Relaxed point defects in CaSnO3 (Pnma)

Each is one defect in a periodic cell, named by the atoms that it adds and removes. Nearby atoms may have rearranged, and its site needn't be the most stable one. Unless it was free, the lattice is the bulk crystal's, which may come from another functional.

O in place of one Sn atom (Ca16O49Sn15, charge -2), loosely relaxed in r2SCAN:
80
Lattice="0 0 11.0263 -5.6838 -7.8943 5.5131 5.6838 -7.8943 5.5131" pbc="T T T"
O 0.196 -2.094 3.008
O 1.695 -4.46 3.862
O -1.169 -4.454 4.369
Ca -0.094 -1.539 5.11
Sn -2.786 -7.826 5.475
Ca 0.29 -5.905 5.496
Sn 2.811 -3.996 5.548
Sn -2.76 -3.906 5.55
O -3.004 -5.872 6.043
O 2.585 -5.929 6.11
O 0.939 -8.228 6.49
O -4.712 -7.874 6.526
O 1.087 -3.491 6.6
O 3.738 -8.329 7.158
O -1.833 -8.24 7.242
O -1.758 -3.569 7.285
O -4.932 -7.048 7.716
O -0.27 -5.93 7.739
Ca 2.599 -9.899 8.274
Ca -3.257 -9.73 8.328
Sn -0.008 -7.887 8.272
Ca 3.349 -6.296 8.339
Sn -0.03 -3.933 8.298
Sn -0.026 -0.076 8.339
Ca -2.614 -6.056 8.38
O 0.205 -9.869 8.77
O 0.204 -2.004 9.027
O 1.741 -4.421 9.291
O 1.688 -12.187 9.379
O 1.682 -7.534 9.388
O -3.913 -7.681 9.609
O -1.162 -12.235 9.897
O -1.226 -4.527 9.89
O -1.051 -7.593 10.03
O 4.479 -7.451 10.083
O -2.636 -9.939 10.546
O 3.149 -9.863 10.512
Ca 0.365 -13.742 10.723
Ca 0.322 -5.912 10.893
Ca -0.296 -9.909 11.043
Sn -2.846 -3.985 11.01
Sn 2.815 -3.974 10.994
Sn 2.84 -7.884 11.101
Sn -2.764 -7.919 11.163
Ca -0.421 -1.805 11.549
O -3.046 -5.934 11.673
O 2.558 -5.911 11.666
O 1.079 -3.599 11.986
O 1.178 -11.378 12.139
O 1.149 -8.397 12.146
O -4.499 -8.367 12.27
O -1.646 -11.466 12.685
O -1.744 -3.597 12.689
O -1.674 -8.443 12.775
O 3.92 -8.258 12.828
O -0.197 -13.806 12.927
O -0.246 -5.981 13.154
Ca -3.204 -9.978 13.711
Ca 2.552 -9.864 13.698
Sn 0.031 -4.033 13.741
Sn 0.021 -11.806 13.789
Sn 0.014 -7.917 13.789
Ca 3.193 -5.952 13.889
Ca -2.543 -5.842 13.894
O 0.245 -9.878 14.425
O 1.625 -12.416 14.894
O 1.694 -7.466 14.852
O -3.993 -7.424 14.907
O -1.131 -12.306 15.429
O -1.121 -7.443 15.434
O 4.502 -7.427 15.465
O 3.04 -9.919 15.936
O -2.669 -9.825 16
Ca 0.347 -13.956 16.398
Sn 2.761 -7.921 16.528
Ca -0.356 -9.907 16.649
O 1.143 -11.392 17.609
O -1.728 -11.367 18.171
O -0.178 -13.829 18.751
Sn -0.017 -11.837 19.239

O in place of one Sn atom (Ca16O49Sn15, charge -4), loosely relaxed in r2SCAN:
80
Lattice="0 0 11.0263 -5.6838 -7.8943 5.5131 5.6838 -7.8943 5.5131" pbc="T T T"
O -0.34 -1.558 2.894
O 0.553 -2.449 3.715
O 1.662 -4.688 3.914
O -1.212 -4.465 4.337
Ca 0.282 -5.883 5.523
Sn 2.822 -3.927 5.469
Ca -0.399 -1.724 5.538
O -3.025 -5.872 6.03
O 2.643 -5.869 6.117
O -4.478 -8.152 6.364
O 0.973 -8.159 6.455
O 1.112 -3.456 6.583
O -1.705 -8.225 7.15
O 3.792 -8.213 7.081
O -1.68 -3.488 7.155
O -0.253 -5.88 7.764
Ca -3.541 -9.293 8.133
Sn 0.003 -7.886 8.25
Ca 2.757 -9.834 8.26
Ca 3.44 -6.281 8.338
Ca -2.626 -5.879 8.298
Sn 0.008 -3.887 8.281
O 0.3 -9.849 8.778
O 0.215 -1.935 8.92
O 1.702 -12.228 9.335
O 1.68 -7.461 9.372
O -3.822 -7.439 9.418
O 1.715 -4.369 9.367
O -1.106 -12.28 9.937
O -1.194 -4.417 9.876
O -1.019 -7.565 10.009
O 4.418 -7.455 10.146
O -2.602 -9.878 10.388
O 3.007 -9.852 10.53
Ca 0.31 -5.882 10.809
Sn 2.832 -11.822 11.006
Ca -0.308 -9.892 11.016
Sn -2.79 -7.894 11.036
Sn 2.775 -7.835 11.118
Ca 0.256 -13.967 11.238
Ca -0.376 -1.726 11.407
O -3.047 -5.897 11.595
O 2.48 -5.854 11.705
O 1.169 -11.349 12.139
O 1.122 -8.394 12.132
O -4.525 -8.331 12.127
O 1.118 -3.422 12.124
O -1.684 -11.281 12.621
O -1.697 -8.358 12.696
O -1.667 -3.613 12.691
O 3.939 -8.291 12.805
O -0.246 -5.993 13.069
O -0.113 -13.669 13.384
Ca -3.191 -9.862 13.674
Ca 2.523 -9.896 13.713
Sn 0.065 -4.118 13.748
Sn -0.05 -11.758 13.793
Sn -0.006 -7.903 13.759
Ca -2.549 -5.834 13.818
Ca 3.245 -5.928 13.879
O 0.21 -9.83 14.409
O -3.884 -7.46 14.708
O 1.733 -7.507 14.772
O 1.723 -12.157 14.87
O -1.113 -7.385 15.392
O 4.542 -7.401 15.428
O -1.114 -12.189 15.541
O -2.555 -9.849 15.9
O 3.071 -9.854 15.951
Ca 0.365 -13.961 16.113
Sn -2.799 -7.857 16.424
Sn 2.851 -11.818 16.538
Sn 2.764 -7.858 16.481
Sn -2.852 -11.8 16.569
Ca -0.33 -9.907 16.673
O 1.22 -11.304 17.67
O -1.708 -11.351 18.227
O -0.186 -13.79 18.611
Sn 0.02 -15.744 19.301
Sn 0.013 -11.834 19.267

O in place of one Sn atom (Ca16O49Sn15, charge -6), loosely relaxed in r2SCAN:
80
Lattice="0 0 11.0263 -5.6838 -7.8943 5.5131 5.6838 -7.8943 5.5131" pbc="T T T"
O 0.231 -2.15 3.442
O 1.717 -4.539 3.924
O -1.184 -4.396 4.413
Ca 0.316 -5.875 5.464
Ca -0.31 -1.949 5.639
Sn 2.672 -7.982 5.673
O 0.608 -8.081 5.978
O -3.102 -5.921 6.114
O 2.692 -5.902 6.104
O -4.371 -8.405 6.408
O 1.191 -3.51 6.589
O 4.408 -8.177 6.686
O -1.681 -8.188 7.232
O -1.638 -3.557 7.162
O 2.2 -8.162 7.721
O -0.117 -5.904 7.728
Ca -3.371 -9.478 8.216
Sn 0.237 -7.938 8.192
Sn 0.076 -11.839 8.288
Ca -2.451 -6.019 8.349
Sn 0.069 -3.948 8.274
Ca 3.775 -9.451 8.445
Ca 3.21 -6.19 8.397
O 0.257 -1.965 8.771
O 0.153 -9.876 8.851
O 1.715 -12.339 9.368
O -3.811 -7.506 9.395
O 1.796 -4.329 9.363
O 1.472 -7.202 9.782
O 4.344 -7.628 9.934
O -1.06 -7.483 9.928
O -1.122 -4.327 9.912
O -1.069 -12.336 9.966
O -2.585 -9.9 10.447
O 3.007 -9.895 10.587
Sn -2.763 -11.851 11.029
Sn 2.779 -11.871 11.034
Sn -2.736 -7.888 11.016
Ca 0.257 -5.822 10.977
Ca -0.252 -9.828 11.074
Sn 2.788 -7.855 11.146
Ca -0.255 -1.913 11.054
Ca 0.089 -14.39 11.459
O -2.951 -5.905 11.612
O 2.622 -5.873 11.792
O -4.484 -8.331 12.065
O 1.145 -3.528 12.087
O 1.194 -11.306 12.21
O 1.185 -8.427 12.26
O -1.639 -11.276 12.669
O 4.06 -8.369 12.676
O -1.603 -8.348 12.673
O -1.591 -3.52 12.663
O -0.177 -5.938 13.215
O -0.23 -13.696 13.518
Ca 2.592 -9.869 13.713
Ca -3.132 -9.824 13.697
Sn -5.605 -7.81 13.716
Sn 0.003 -11.784 13.828
Sn 0.102 -4.011 13.81
Sn 0.06 -7.894 13.859
Ca -2.508 -5.861 13.857
Ca 3.3 -5.933 13.988
O 0.232 -9.853 14.462
O -3.834 -7.567 14.703
O 1.844 -7.513 14.782
O 1.771 -12.254 14.883
O 4.56 -7.451 15.259
O -1.232 -7.255 15.293
O -1.071 -12.215 15.596
O -2.497 -9.88 15.905
Ca 0.327 -14.091 15.975
O 3.037 -9.888 15.96
Sn -2.741 -7.885 16.486
Sn -2.795 -11.843 16.615
Sn 2.842 -11.821 16.585
Ca -0.328 -10.034 16.698
O 1.181 -11.391 17.65
O -1.712 -11.333 18.296
O -0.15 -13.771 18.547

O in place of one Sn atom (Ca16O49Sn15, charge +3, atomic moments summing to 0.8 μB), loosely relaxed in r2SCAN:
80
Lattice="0 0 11.0263 -5.6838 -7.8943 5.5131 5.6838 -7.8943 5.5131" pbc="T T T"
O 0.31 -2.081 3.359
O 1.634 -4.512 3.816
O -1.198 -4.388 4.405
Sn 2.786 -4.01 5.377
Ca 0.244 -5.857 5.458
Ca -0.248 -2.011 5.55
O 2.559 -5.969 6.036
O -3.077 -5.898 6.111
O -4.545 -8.221 6.425
O 1.222 -8.356 6.643
O 1.21 -3.539 6.619
O -1.696 -8.257 7.184
O -1.656 -3.497 7.168
O 3.944 -8.184 7.542
O -0.148 -5.921 7.741
Ca 2.467 -9.956 8.195
Ca -3.221 -9.766 8.162
Sn 0.001 -7.907 8.286
Ca -2.452 -5.969 8.34
Ca 2.935 -5.902 8.321
Sn -0.006 -3.931 8.276
Sn 0.004 -0.018 8.262
O 4.986 -7.961 8.409
O 0.19 -9.887 8.78
O 0.173 -1.966 8.853
O 1.721 -4.27 9.344
O 1.642 -12.235 9.434
O 1.658 -7.491 9.381
O -3.944 -7.498 9.472
O 4.509 -7.371 9.599
O -1.167 -12.334 9.903
O -1.156 -4.377 9.925
O -1.149 -7.489 9.953
O 3.095 -9.847 10.417
O -2.588 -9.937 10.469
Ca 0.307 -13.865 10.892
Ca 0.303 -5.885 10.933
Ca -0.245 -9.935 11.039
Sn 2.747 -7.947 11.019
Sn 2.843 -11.82 11.064
Sn -2.759 -7.978 11.13
Sn -2.816 -3.991 11.056
Ca -0.309 -1.996 11.145
O 2.721 -5.953 11.455
O -3.024 -5.985 11.62
O -4.508 -8.354 12.139
O 1.109 -8.342 12.107
O 1.145 -3.58 12.081
O 1.242 -11.28 12.264
O -1.589 -11.722 12.6
O 4.054 -8.284 12.555
O -1.639 -8.564 12.726
O -1.689 -3.48 12.684
O -0.83 -13.033 12.787
O -0.291 -5.943 13.156
Ca 2.666 -9.77 13.706
Ca 3.152 -5.897 13.737
Ca -3.216 -9.934 13.766
Sn -0.006 -7.886 13.761
Sn -0.016 -3.984 13.76
Ca -2.57 -5.85 13.903
Sn 0.186 -11.684 13.972
O 0.325 -9.791 14.51
O 1.748 -7.476 14.721
O 1.735 -12.46 14.935
O -3.987 -7.489 14.892
O -1.085 -12.252 15.448
O -1.102 -7.403 15.424
O 4.535 -7.544 15.483
O 3.071 -9.865 16.047
O -2.587 -9.837 15.988
Sn 2.743 -7.878 16.402
Ca 0.345 -13.899 16.474
Sn -2.815 -11.822 16.529
Sn -2.739 -7.84 16.495
Ca -0.302 -9.876 16.742
O 1.156 -11.481 17.638
O -1.729 -11.433 18.221
O -0.193 -13.847 18.74
Sn -0.027 -11.873 19.289

O in place of one Sn atom (Ca16O49Sn15, charge +1, atomic moments summing to 2.6 μB), loosely relaxed in r2SCAN:
80
Lattice="0 0 11.0263 -5.6838 -7.8943 5.5131 5.6838 -7.8943 5.5131" pbc="T T T"
O 0.312 -2.143 3.421
O 1.643 -4.518 3.885
O -1.206 -4.421 4.379
Ca 0.256 -5.854 5.47
Sn 2.837 -3.977 5.464
Ca -0.278 -1.998 5.585
O 2.613 -5.959 6.081
O -3.06 -5.897 6.067
O -4.454 -8.292 6.524
O 1.224 -8.357 6.631
O 1.164 -3.55 6.606
O -1.638 -8.278 7.135
O -1.666 -3.494 7.145
O 3.89 -8.227 7.563
O -0.196 -5.916 7.732
Ca 2.463 -9.993 8.189
Ca -3.264 -9.627 8.176
Sn 0.011 -7.894 8.277
Ca -2.528 -5.925 8.319
Ca 3.095 -5.877 8.346
Sn -0.007 -3.934 8.273
O 4.956 -8.075 8.477
O 0.2 -9.88 8.805
O 0.192 -1.959 8.845
O 1.673 -12.225 9.361
O -3.871 -7.423 9.407
O 1.669 -7.443 9.378
O 1.708 -4.312 9.355
O 4.487 -7.444 9.711
O -1.146 -12.337 9.928
O -1.176 -4.385 9.902
O -1.091 -7.523 9.979
O -2.622 -9.911 10.443
O 3.089 -9.853 10.41
Ca 0.329 -13.905 10.934
Ca 0.308 -5.88 10.904
Sn 2.834 -11.824 11.026
Sn 2.745 -7.946 11.024
Sn -2.829 -3.952 11.031
Ca -0.311 -9.901 11.061
Sn -2.793 -7.937 11.062
Ca -0.265 -1.92 11.162
O 2.68 -5.954 11.508
O -3.045 -5.937 11.593
O 1.112 -8.365 12.119
O -4.537 -8.335 12.098
O 1.127 -3.576 12.079
O 1.209 -11.309 12.177
O 4.008 -8.305 12.606
O -1.671 -11.481 12.67
O -1.693 -8.426 12.708
O -1.675 -3.495 12.67
O -0.391 -13.565 13.072
O -0.253 -5.95 13.146
Ca -3.181 -9.922 13.706
Ca 2.59 -9.843 13.716
Sn 0.038 -11.714 13.84
Sn -5.676 -7.893 13.753
Sn -0.017 -7.893 13.762
Ca 3.148 -5.896 13.775
Sn 0.002 -4.014 13.763
Ca -2.558 -5.879 13.869
O 0.264 -9.814 14.446
O -3.975 -7.461 14.831
O 1.733 -7.481 14.761
O 1.705 -12.285 14.883
O -1.108 -7.421 15.429
O -1.115 -12.259 15.47
O 4.547 -7.527 15.481
O -2.597 -9.856 15.951
O 3.103 -9.836 16.044
Ca 0.367 -13.89 16.366
Sn 2.769 -7.866 16.436
Sn -2.825 -11.825 16.546
Sn -2.783 -7.863 16.484
Ca -0.313 -9.873 16.692
O 1.151 -11.437 17.637
O -1.755 -11.403 18.246
O -0.225 -13.832 18.678
Sn -0.039 -11.867 19.282

O in place of one Sn atom (Ca16O49Sn15, charge -1, atomic moments summing to 0.9 μB), loosely relaxed in r2SCAN:
80
Lattice="0 0 11.0263 -5.6838 -7.8943 5.5131 5.6838 -7.8943 5.5131" pbc="T T T"
O 0.203 -2.079 3.012
O 1.7 -4.442 3.856
O -1.17 -4.454 4.372
Ca -0.116 -1.567 5.13
Ca 0.302 -5.898 5.489
Sn 2.808 -3.992 5.548
Sn -2.767 -3.921 5.547
O -3.029 -5.894 6.051
O 2.592 -5.924 6.112
O 0.966 -8.239 6.506
O -4.765 -7.855 6.568
O 1.082 -3.484 6.596
O 3.762 -8.318 7.152
O -1.838 -8.242 7.241
O -1.78 -3.614 7.298
O -4.925 -7.027 7.705
O -0.249 -5.931 7.736
Ca 2.602 -9.886 8.277
Ca -3.224 -9.781 8.323
Sn -0.009 -7.889 8.271
Sn -0.025 -3.93 8.295
Sn -0.027 -0.074 8.337
Ca 3.287 -6.242 8.366
Ca -2.556 -5.999 8.379
O 0.197 -9.867 8.772
O 0.202 -2.002 9.02
O 1.744 -4.417 9.29
O 1.691 -12.187 9.378
O 1.673 -7.537 9.392
O -3.908 -7.66 9.588
O -1.164 -12.216 9.9
O -1.219 -4.504 9.898
O -1.083 -7.569 10.011
O 4.478 -7.461 10.055
O 3.139 -9.874 10.524
O -2.637 -9.93 10.554
Ca 0.356 -13.728 10.7
Ca 0.317 -5.907 10.897
Ca -0.293 -9.924 11.046
Sn -2.853 -3.981 11.011
Sn 2.816 -3.974 10.997
Sn 2.844 -7.888 11.093
Sn -2.767 -7.925 11.167
Ca -0.43 -1.845 11.504
O -3.046 -5.938 11.654
O 2.563 -5.915 11.655
O 1.085 -3.596 11.994
O 1.148 -11.433 12.136
O 1.155 -8.408 12.141
O -4.499 -8.357 12.262
O -1.653 -11.496 12.7
O -1.742 -3.589 12.688
O -1.668 -8.445 12.774
O 3.937 -8.271 12.808
O -0.204 -13.879 12.941
O -0.248 -5.974 13.154
Ca -3.202 -9.975 13.715
Ca 2.563 -9.864 13.698
Sn 0.028 -4.026 13.745
Sn 0.013 -11.78 13.812
Sn 0.024 -7.909 13.78
Ca 3.192 -5.941 13.878
Ca -2.548 -5.842 13.884
O 0.253 -9.865 14.429
O 1.7 -7.456 14.848
O 1.619 -12.418 14.891
O -3.999 -7.435 14.932
O -1.135 -12.313 15.426
O -1.103 -7.44 15.432
O 4.504 -7.426 15.461
O 3.037 -9.912 15.942
O -2.667 -9.826 16.007
Ca 0.331 -13.953 16.413
Sn 2.77 -7.909 16.521
Sn -2.757 -7.83 16.491
Ca -0.34 -9.905 16.655
O 1.144 -11.398 17.61
O -1.724 -11.376 18.17
O -0.168 -13.829 18.767
Sn -0.014 -11.834 19.239

O in place of one Sn atom (Ca16O49Sn15, charge -3, atomic moments summing to 0.9 μB), loosely relaxed in r2SCAN:
80
Lattice="0 0 11.0263 -5.6838 -7.8943 5.5131 5.6838 -7.8943 5.5131" pbc="T T T"
O -0.583 -1.227 3.092
O 0.35 -2.193 3.561
O 1.655 -4.485 3.883
O -1.186 -4.429 4.357
Ca 0.286 -5.885 5.514
Ca -0.386 -1.893 5.702
O -3.065 -5.898 6.025
O 2.638 -5.867 6.069
O -4.462 -8.254 6.437
O 0.991 -8.166 6.456
O 1.129 -3.492 6.607
O 3.813 -8.187 7.02
O -1.677 -8.241 7.134
O -1.662 -3.526 7.146
O -0.247 -5.897 7.766
Ca 2.678 -9.782 8.242
Ca -3.323 -9.466 8.16
Sn 0.011 -7.891 8.248
Ca 3.408 -6.256 8.307
Ca -2.631 -5.911 8.287
Sn 0.016 -3.924 8.309
O 0.271 -9.858 8.785
O 0.205 -1.948 8.879
O 1.727 -12.229 9.31
O -3.783 -7.491 9.392
O 1.711 -7.503 9.351
O 1.724 -4.4 9.381
O -1.096 -12.294 9.943
O -1.166 -4.412 9.921
O -1.002 -7.582 10.013
O 4.435 -7.514 10.084
O -2.612 -9.886 10.412
O 3.014 -9.877 10.536
Ca 0.327 -5.918 10.835
Sn -2.83 -11.82 11.012
Sn 2.808 -11.848 11.003
Ca -0.296 -9.884 11.029
Sn -2.783 -7.886 11.038
Sn 2.792 -7.873 11.105
Ca 0.219 -14.062 11.288
Ca -0.36 -1.758 11.256
O -3.038 -5.882 11.613
O 2.527 -5.883 11.683
O 1.117 -8.364 12.127
O -4.525 -8.342 12.115
O 1.147 -3.407 12.148
O 1.175 -11.342 12.154
O -1.677 -11.283 12.649
O -1.705 -8.343 12.704
O -1.623 -3.456 12.677
O 3.958 -8.335 12.763
O -0.258 -5.96 13.082
O -0.12 -13.675 13.417
Ca -3.192 -9.854 13.68
Ca 2.53 -9.931 13.68
Sn 0.034 -4.08 13.743
Sn -0.037 -11.758 13.81
Sn -0.012 -7.89 13.762
Ca -2.555 -5.886 13.849
Ca 3.227 -5.864 13.886
O 0.234 -9.817 14.41
O -3.919 -7.482 14.741
O 1.695 -7.404 14.781
O 1.736 -12.181 14.875
O -1.144 -7.376 15.386
O 4.53 -7.42 15.389
O -1.09 -12.192 15.563
O -2.551 -9.866 15.898
O 3.056 -9.852 15.906
Ca 0.387 -13.996 16.058
Sn -2.817 -7.886 16.444
Sn 2.755 -7.868 16.44
Sn 2.854 -11.808 16.546
Sn -2.834 -11.816 16.568
Ca -0.319 -9.909 16.669
O 1.238 -11.281 17.685
O -1.72 -11.343 18.253
O -0.202 -13.788 18.587
Sn 0.015 -15.731 19.272
Sn 0.025 -11.848 19.269

O in place of one Sn atom (Ca16O49Sn15, charge -5, atomic moments summing to 0.9 μB), loosely relaxed in r2SCAN:
80
Lattice="0 0 11.0263 -5.6838 -7.8943 5.5131 5.6838 -7.8943 5.5131" pbc="T T T"
O 0.148 -2.121 3.378
O 1.699 -4.494 3.924
O -1.186 -4.416 4.408
Ca 0.317 -5.819 5.515
Ca -0.301 -1.953 5.595
O 0.79 -8.066 5.807
O -3.079 -5.941 6.123
O 2.693 -5.895 6.061
O -4.363 -8.383 6.441
O 1.167 -3.537 6.6
O 4.334 -8.115 6.75
O -1.586 -8.265 7.196
O -1.645 -3.601 7.18
O 1.941 -8.209 7.518
O -0.129 -5.934 7.766
Ca -3.399 -9.478 8.237
Sn 0.092 -11.839 8.3
Ca 3.203 -6.23 8.327
Sn 0.062 -3.948 8.303
Ca 3.633 -9.46 8.415
Sn 0.126 -7.937 8.362
Ca -2.481 -5.942 8.366
O 0.257 -1.965 8.828
O 0.15 -9.891 8.921
O 1.729 -12.354 9.369
O -3.779 -7.495 9.398
O 1.806 -4.353 9.363
O 1.548 -7.258 9.718
O 4.324 -7.648 9.903
O -1.121 -4.369 9.931
O -1.061 -12.31 9.989
O -1.051 -7.474 10.011
O -2.616 -9.881 10.467
O 3.019 -9.916 10.596
Sn 2.787 -11.888 11.034
Sn -2.772 -11.835 11.03
Ca 0.327 -5.828 10.971
Ca -0.284 -9.888 11.128
Sn -2.757 -7.872 11.056
Ca -0.24 -1.916 11.135
Sn 2.81 -7.876 11.162
Ca 0.127 -14.348 11.487
O -2.997 -5.892 11.631
O 2.635 -5.889 11.762
O -4.493 -8.35 12.084
O 1.156 -3.545 12.09
O 1.192 -11.349 12.216
O 1.157 -8.43 12.2
O -1.654 -11.287 12.687
O 4.086 -8.41 12.677
O -1.632 -8.332 12.713
O -1.6 -3.491 12.653
O -0.196 -5.93 13.196
O -0.233 -13.688 13.545
Ca 2.582 -9.911 13.682
Ca -3.141 -9.832 13.715
Sn -5.609 -7.822 13.729
Sn 0.074 -7.882 13.829
Sn 0.075 -4.003 13.804
Sn -0.007 -11.773 13.853
Ca -2.501 -5.896 13.868
Ca 3.312 -5.822 13.938
O 0.243 -9.836 14.453
O 1.906 -7.489 14.636
O -3.84 -7.571 14.731
O 1.772 -12.226 14.891
O 4.556 -7.4 15.28
O -1.159 -7.301 15.354
O -1.04 -12.182 15.627
O -2.504 -9.882 15.923
O 3.108 -9.883 15.916
Ca 0.31 -14.105 15.96
Sn -2.736 -7.893 16.49
Sn 2.823 -7.917 16.479
Sn -2.781 -11.843 16.612
Sn 2.841 -11.809 16.591
Ca -0.322 -10.005 16.712
O 1.194 -11.341 17.674
O -1.713 -11.371 18.319
O -0.143 -13.782 18.566

Ca in place of one O atom (Ca17O47Sn16, charge +2), loosely relaxed in r2SCAN:
80
Lattice="0 0 11.0263 -5.6838 -7.8943 5.5131 5.6838 -7.8943 5.5131" pbc="T T T"
Sn -0.021 -3.924 2.757
O 0.188 -1.983 3.351
O 1.764 -4.32 3.799
O -1.118 -4.415 4.482
Ca 0.829 -5.919 5.039
Ca -0.352 -2.064 5.585
O 2.834 -5.921 5.995
Ca -1.332 -5.914 6.197
O -4.653 -8.379 6.62
O 1.119 -8.226 6.569
O 1.127 -3.613 6.574
O 3.958 -8.358 7.185
O -1.793 -7.994 7.199
O -1.78 -3.833 7.208
O -0.018 -5.919 7.861
Ca 2.499 -9.864 8.195
Ca -3.179 -9.786 8.195
Sn 0.013 -7.904 8.317
Sn 5.619 -7.904 8.298
Ca 3.079 -5.92 8.341
Sn 0.013 -3.932 8.322
O 0.168 -9.854 8.81
Ca -2.566 -5.918 8.758
O 0.179 -1.981 8.819
O 1.647 -12.246 9.222
O -4.04 -7.509 9.385
O 1.701 -7.507 9.388
O 1.699 -4.339 9.392
O -1.145 -12.233 9.887
O 4.486 -7.469 9.936
O -1.168 -7.475 9.981
O -1.166 -4.365 9.985
O -2.624 -9.844 10.443
O 3.009 -9.893 10.463
Ca 0.096 -13.822 10.952
Sn -2.792 -11.779 11.02
Sn 2.595 -11.793 10.954
Sn 2.821 -7.901 11.047
Ca 0.309 -5.922 10.997
Sn 2.821 -3.945 11.047
Ca -0.338 -9.786 11.082
Sn -2.897 -7.922 11.065
Ca -0.34 -2.048 11.088
O -3.098 -5.92 11.522
O 2.622 -5.922 11.611
O 1.025 -11.334 12.142
O -4.583 -8.393 12.095
O 1.107 -8.301 12.118
O 1.113 -3.531 12.122
O -1.728 -11.381 12.7
O 3.963 -8.441 12.657
O -1.753 -8.283 12.735
O -1.748 -3.556 12.732
O -0.22 -13.814 13.237
O -0.185 -5.92 13.288
Ca -3.185 -9.88 13.697
Ca 2.502 -9.947 13.705
Sn 5.626 -7.911 13.715
Sn -0.065 -11.829 13.812
Sn -0.025 -7.915 13.782
Ca -2.554 -5.914 13.796
Ca 3.172 -5.924 13.829
O 0.183 -9.853 14.381
O -4.046 -7.462 14.757
O 1.757 -7.52 14.826
O 1.643 -12.224 14.898
O -1.198 -12.27 15.448
O 4.531 -7.503 15.398
O -1.132 -7.418 15.509
O -2.668 -9.851 15.964
O 3.058 -9.89 15.954
Ca 0.245 -13.816 16.419
Sn -3.074 -7.958 16.459
Sn 2.887 -7.957 16.534
Sn 2.787 -11.812 16.578
Ca -0.347 -9.786 16.611
O 1.099 -11.343 17.604
O -1.72 -11.291 18.167
O -0.28 -13.815 18.659
Sn -0.059 -11.824 19.226

Ca in place of one O atom (Ca17O47Sn16, charge +4), loosely relaxed in r2SCAN:
80
Lattice="0 0 11.0263 -5.6838 -7.8943 5.5131 5.6838 -7.8943 5.5131" pbc="T T T"
O 0.267 -1.959 3.273
O 1.628 -4.393 3.861
O -1.191 -4.435 4.399
Ca 0.292 -5.92 5.457
Sn 2.796 -3.961 5.479
Ca -0.229 -1.917 5.543
O 2.653 -5.92 6.063
O -4.52 -7.948 6.505
O 1.115 -8.321 6.589
O 1.116 -3.516 6.59
O 4.016 -8.315 7.101
O -1.826 -8.068 7.158
O -1.825 -3.768 7.158
Ca -3.744 -5.922 7.403
O -0.216 -5.919 7.816
Ca 2.517 -9.779 8.097
Ca -3.094 -9.852 8.207
Sn 0.019 -7.919 8.258
Sn 5.618 -7.928 8.287
Ca 3.123 -5.919 8.335
Sn 0.019 -3.918 8.258
O 0.218 -9.888 8.802
O 0.219 -1.949 8.804
Ca -2.05 -5.92 9.193
O 1.724 -7.481 9.341
O -3.929 -7.425 9.291
O 1.723 -4.358 9.342
O 1.659 -12.359 9.388
O -1.254 -12.234 9.814
O 4.562 -7.437 9.933
O -1.019 -7.642 10.056
O -1.019 -4.197 10.056
O 3.134 -9.781 10.318
O -2.672 -9.887 10.466
Ca 0.003 -13.812 10.767
Sn 2.854 -11.636 10.854
Sn 2.862 -7.87 11.017
Ca 0.429 -5.919 10.969
Ca -0.32 -9.883 11.074
Sn -2.84 -7.967 11.067
Ca -0.32 -1.957 11.075
O -2.918 -5.919 11.436
O 2.646 -5.919 11.613
O 1.164 -11.794 12.014
O 1.205 -8.415 12.125
O -4.535 -8.274 12.103
O 1.205 -3.426 12.126
O -1.665 -11.419 12.61
O 4.039 -8.432 12.6
O -1.72 -8.344 12.735
O -1.72 -3.498 12.735
O -0.219 -13.815 13.202
O -0.2 -5.92 13.164
Ca -3.166 -9.959 13.61
Ca 2.59 -9.876 13.722
Sn 0.005 -7.891 13.743
Sn 5.66 -7.89 13.737
Sn 0.006 -3.949 13.744
Sn -0.064 -11.807 13.799
Ca -2.528 -5.919 13.775
Ca 3.084 -5.92 13.87
O 0.267 -9.882 14.297
O 1.755 -12.311 14.803
O 1.631 -7.452 14.884
O -4.026 -7.366 14.905
O 4.43 -7.498 15.329
O -1.124 -12.296 15.442
O -1.19 -7.408 15.426
O -2.551 -9.952 15.832
O 3.014 -9.847 15.98
Sn -2.831 -8.096 16.367
Ca 0.335 -13.813 16.456
Sn -2.821 -11.864 16.53
Sn 2.797 -7.879 16.507
Sn 2.843 -11.766 16.58
Ca -0.229 -9.921 16.566
O 1.147 -11.459 17.614
O -1.645 -11.299 18.111
O -0.235 -13.814 18.717
Sn -0.025 -11.842 19.248
